Relaxed crystal structures

UAuGe (P63/mmc), relaxed in r2SCAN:
{"group": "P6_3/mmc", "cell": {"a": 4.408, "c": 15.803}, "sites": [["U", "2a", 0, 0, 0], ["U", "2b", 0, 0, 0.25], ["Au", "4f", "1/3", "2/3", 0.1407], ["Ge", "4f", "1/3", "2/3", 0.6119]]}

NbAuGe (Pnma), relaxed in r2SCAN:
{"group": "Pnma", "cell": {"a": 6.731, "b": 3.802, "c": 8.02}, "sites": [["Nb", "4c", 0.0207, 0.25, 0.6436], ["Au", "4c", 0.1502, 0.25, 0.075], ["Ge", "4c", 0.771, 0.25, 0.1327]]}

NbRuGe (Ima2), relaxed in r2SCAN:
{"group": "Ima2", "cell": {"a": 7.423, "b": 11.273, "c": 6.597}, "sites": [["Nb", "4b", 0.25, 0.1921, 0.21], ["Nb", "4b", 0.25, 0.7696, 0.2441], ["Nb", "4b", 0.25, -0.0012, 0.5934], ["Ru", "8c", 0.0449, 0.1228, 0.8855], ["Ru", "4a", 0, 0, 0.256], ["Ge", "8c", 0.0052, 0.3331, 0.0111], ["Ge", "4b", 0.25, 0.9578, 0.0058]]}
